Relaxed point defects in CsSn2BrCl4 (I4/mcm)

Each is one defect in a periodic cell, named by the atoms that it adds and removes. Nearby atoms may have rearranged, and its site needn't be the most stable one. Unless it was free, the lattice is the bulk crystal's, which may come from another functional.

One interstitial Sn atom (Br8Cl32Cs8Sn17, charge +2), loosely relaxed in r2SCAN+rVV10:
65
Lattice="-8.2724 -8.2724 0 8.2724 -8.2724 0 0 0 14.7742" pbc="T T T"
Br -4.151 -12.384 0.033
Br -0.007 -8.249 0.041
Cl 2.878 -9.576 1.737
Cl 5.444 -7.011 1.733
Cl 1.3 -5.427 1.732
Cl -1.296 -2.839 1.723
Cl 1.32 -13.728 1.847
Cl -5.79 -9.888 1.95
Cl -2.513 -6.631 1.965
Cl -2.123 -10.289 2.305
Sn -3.794 -8.62 3.425
Cs 4.198 -12.264 3.688
Cs 8.133 -8.328 3.687
Cs 0.301 -8.196 3.727
Cs 4.06 -4.439 3.721
Cl -1.441 -13.917 5.481
Cl 1.51 -10.968 5.482
Cl -5.471 -6.936 5.474
Cl -1.405 -5.614 5.501
Cl 1.482 -2.729 5.496
Cl -2.758 -9.629 5.594
Cl 5.459 -9.591 5.648
Cl 2.94 -7.076 5.674
Sn 1.554 -13.963 7.392
Sn -5.596 -9.86 7.443
Sn 2.709 -9.754 7.369
Br -8.218 -8.298 7.39
Br 0.05 -8.301 7.385
Sn -2.548 -6.809 7.446
Sn 5.617 -6.847 7.366
Br -4.109 -4.189 7.391
Br 4.169 -4.182 7.374
Sn -1.444 -2.69 7.444
Sn 1.542 -5.679 7.477
Sn -1.178 -11.229 7.688
Cl -1.276 -13.644 9.197
Cl 1.236 -11.134 9.2
Cl -1.252 -5.47 9.242
Cl 1.337 -2.882 9.238
Cl 5.611 -9.746 9.322
Cl -5.501 -6.908 9.261
Cl 2.774 -6.911 9.334
Cl -2.508 -9.899 9.359
Cs -8.229 -8.287 11.045
Cs -4.119 -4.183 11.047
Cs 0.062 -8.281 11.061
Cs 4.145 -4.205 11.054
Cl -1.283 -2.857 12.844
Cl 1.318 -13.722 12.892
Cl -1.555 -10.858 12.885
Cl -5.441 -9.696 12.858
Cl 2.804 -9.621 12.856
Cl -2.719 -6.981 12.872
Cl 5.484 -6.939 12.852
Cl 1.322 -5.462 12.871
Sn -3.018 -9.459 14.344
Sn -1.273 -5.592 14.625
Sn 1.434 -2.884 14.629
Br 0.003 -16.518 14.706
Sn -1.539 -13.989 14.698
Br 4.113 -12.417 14.716
Sn 1.581 -10.868 14.705
Sn 5.686 -9.817 14.672
Sn 2.646 -6.81 14.709
Sn -5.745 -6.664 14.753

Cs in place of one Sn atom (Br8Cl32Cs9Sn15, charge -1), relaxed in r2SCAN+rVV10:
64
Lattice="-8.2724 -8.2724 0 8.2724 -8.2724 0 0 0 14.7742" pbc="T T T"
Sn 2.597 -7.063 0.006
Br -3.997 -4.117 -0.001
Cl 1.6 -14.02 1.943
Cl -1.62 -10.794 1.942
Cl -5.659 -9.793 1.86
Cl 3.062 -9.328 1.918
Cl -2.706 -6.836 1.893
Cl 5.57 -6.835 1.879
Cl 1.424 -5.452 1.876
Cl -1.317 -2.719 1.869
Cs 4.189 -12.334 3.646
Cs 0.069 -8.217 3.647
Cs 4.105 -4.138 3.695
Cs -0.007 -0.036 3.691
Cl -1.375 -13.782 5.521
Cl 1.391 -11.017 5.516
Cl -2.753 -9.624 5.537
Cl 5.521 -9.634 5.541
Cl -5.492 -6.891 5.532
Cl 2.773 -6.887 5.541
Cl -1.368 -5.502 5.531
Cl 1.38 -2.759 5.54
Sn 1.512 -13.906 7.381
Br -4.124 -12.395 7.385
Br 4.146 -12.397 7.386
Sn -1.494 -10.893 7.386
Sn -5.619 -9.755 7.383
Sn 2.647 -9.762 7.383
Br -8.261 -8.26 7.382
Br 0.011 -8.26 7.384
Sn -2.639 -6.773 7.383
Sn 5.64 -6.765 7.384
Sn 1.497 -5.622 7.384
Sn -1.486 -2.638 7.383
Cl -1.375 -13.783 9.247
Cl -2.752 -9.625 9.234
Cl 5.522 -9.634 9.226
Cl -5.493 -6.891 9.231
Cl 2.773 -6.887 9.228
Cl -1.368 -5.501 9.236
Cl 1.379 -2.757 9.228
Cl 1.39 -11.017 9.251
Cs 4.186 -12.338 11.118
Cs 0.073 -8.213 11.122
Cs 4.102 -4.14 11.075
Cs -0.006 -0.033 11.075
Cl 1.6 -14.02 12.824
Cl -1.62 -10.792 12.825
Cl 3.079 -9.346 12.848
Cl -5.659 -9.792 12.91
Cl -2.708 -6.837 12.875
Cl 5.572 -6.837 12.887
Cl 1.418 -5.444 12.897
Cl -1.324 -2.715 12.892
Br 0.022 -16.496 14.77
Sn -1.53 -13.942 14.77
Br -4.089 -12.38 14.771
Cs 1.086 -11.312 14.77
Sn -3 -9.764 14.771
Sn 5.336 -9.807 14.76
Br 0.015 -8.119 14.768
Sn -5.639 -7.122 14.77
Sn -1.462 -5.585 14.77
Sn 1.222 -2.915 14.772

Sn in place of one Cs atom (Br8Cl32Cs7Sn17, charge +3), loosely relaxed in r2SCAN+rVV10:
64
Lattice="-8.2724 -8.2724 0 8.2724 -8.2724 0 0 0 14.7742" pbc="T T T"
Sn -2.704 -10.001 0.079
Br -0.061 -8.265 0.052
Sn -5.21 -6.837 0.104
Sn -1.549 -5.659 0.098
Br -4.248 -4.274 0.143
Sn 1.654 -2.657 0.073
Sn 5.931 -9.111 0.362
Sn -0.933 -13.751 0.462
Cl 3.668 -9.383 1.17
Cl 1.284 -5.448 1.805
Cl -1.362 -11.34 1.923
Cl -5.325 -9.701 1.9
Cl -2.957 -6.996 1.897
Cl -1.448 -2.339 2.015
Cl 1.151 -13.953 2.113
Cl 5.95 -7.138 2.084
Cs 4.105 -12.272 3.724
Cs -0.047 -8.241 3.735
Cs 4.103 -4.273 3.701
Sn 0.282 -15.886 4.287
Cl -1.12 -13.955 5.141
Cl -5.781 -6.753 5.288
Cl 1.312 -10.994 5.438
Cl -2.813 -9.613 5.398
Cl 5.511 -9.588 5.459
Cl 2.744 -6.97 5.508
Cl -1.366 -5.436 5.517
Cl 1.334 -2.874 5.485
Sn -1.556 -10.817 7.25
Sn -1.474 -2.674 7.198
Br 0.022 -0.035 7.194
Br -4.091 -12.448 7.274
Br 4.091 -12.376 7.337
Sn -5.602 -9.828 7.269
Sn 2.552 -9.82 7.314
Sn -2.662 -6.707 7.341
Sn 1.587 -5.57 7.318
Br -0.043 -8.278 7.401
Sn 1.191 -13.686 7.633
Sn 5.434 -7.128 7.582
Cl -2.849 -9.65 9.135
Cl 5.545 -9.448 9.114
Cl 1.276 -11.206 9.172
Cl 3.005 -6.929 9.156
Cl -1.4 -5.465 9.178
Cl 1.436 -2.772 9.158
Cl -1.364 -14.012 9.262
Cl -5.716 -6.752 9.288
Cs -4.096 -12.419 11.009
Cs -0.182 -8.237 11.002
Cs -4.074 -4.156 11.021
Cs 0.054 -0.144 11.1
Cl 2.476 -9.871 12.497
Cl 1.02 -5.319 12.828
Cl 1.361 -13.604 13.02
Cl -1.182 -11.149 12.977
Cl -5.326 -9.664 12.983
Cl -2.937 -6.947 13.053
Cl -1.927 -2.399 13.322
Cl 5.394 -7.439 13.422
Sn 1.372 -11.171 14.264
Sn 2.334 -6.689 14.573
Br -8.099 -8.268 14.744
Br 4.181 -4.255 14.727

Sn in place of one Cs atom (Br8Cl32Cs7Sn17, charge +1), relaxed in r2SCAN+rVV10:
64
Lattice="-8.2724 -8.2724 0 8.2724 -8.2724 0 0 0 14.7742" pbc="T T T"
Sn -1.443 -13.946 0.043
Br -4.17 -12.355 0.049
Sn -2.553 -9.777 0.036
Sn -5.649 -6.981 0.022
Br -4.167 -4.229 0.024
Sn 2.859 -6.753 0.124
Sn -1.601 -5.694 0.06
Sn 5.612 -9.782 0.174
Br 8.171 -8.279 0.184
Cl 2.828 -9.574 1.77
Cl 5.245 -6.972 1.776
Cl -1.352 -11 1.919
Cl -2.814 -7.003 1.879
Cl 1.504 -5.644 1.953
Cl -1.457 -2.764 1.995
Cl 1.48 -14.121 2.084
Cl -5.528 -9.394 2.15
Cs -4.122 -12.373 3.681
Sn -7.267 -8.301 3.675
Cs 0.037 -8.27 3.691
Cs -4.141 -4.191 3.703
Cl -5.515 -7.201 5.188
Cl 1.512 -2.429 5.29
Cl -1.434 -13.769 5.398
Cl 1.54 -10.868 5.431
Cl -2.797 -9.555 5.508
Cl -1.349 -5.545 5.462
Cl 5.237 -9.607 5.596
Cl 2.844 -7.002 5.634
Sn 2.951 -9.754 7.216
Br 8.197 -8.282 7.169
Sn 5.582 -6.67 7.229
Sn -1.576 -10.829 7.333
Sn -5.703 -9.439 7.339
Sn -2.536 -6.773 7.348
Br -4.168 -4.197 7.338
Sn -1.403 -2.609 7.342
Br -4.128 -12.373 7.366
Br -0.006 -8.244 7.423
Sn 1.477 -5.624 7.438
Sn 1.212 -13.465 7.693
Cl -1.204 -13.732 9.137
Cl 1.271 -2.691 9.066
Cl 1.342 -11.317 9.214
Cl -2.776 -9.606 9.237
Cl -1.298 -5.426 9.183
Cl 5.613 -9.781 9.253
Cl 2.7 -6.771 9.331
Cl -5.815 -6.737 9.315
Cs -4.124 -12.318 11.065
Cs 0 -8.281 11.079
Cs 8.169 -8.278 11.078
Cs -4.117 -4.216 11.093
Cl -5.812 -9.808 12.84
Cl 2.713 -9.761 12.844
Cl -2.777 -6.94 12.917
Cl 5.576 -6.78 12.901
Cl -1.318 -11.109 12.97
Cl 1.33 -5.24 12.978
Cl -1.223 -2.817 13.042
Cl 1.261 -13.855 13.058
Sn 1.201 -3.014 14.491
Sn 1.47 -10.9 14.733
Br -0.006 -8.295 14.74
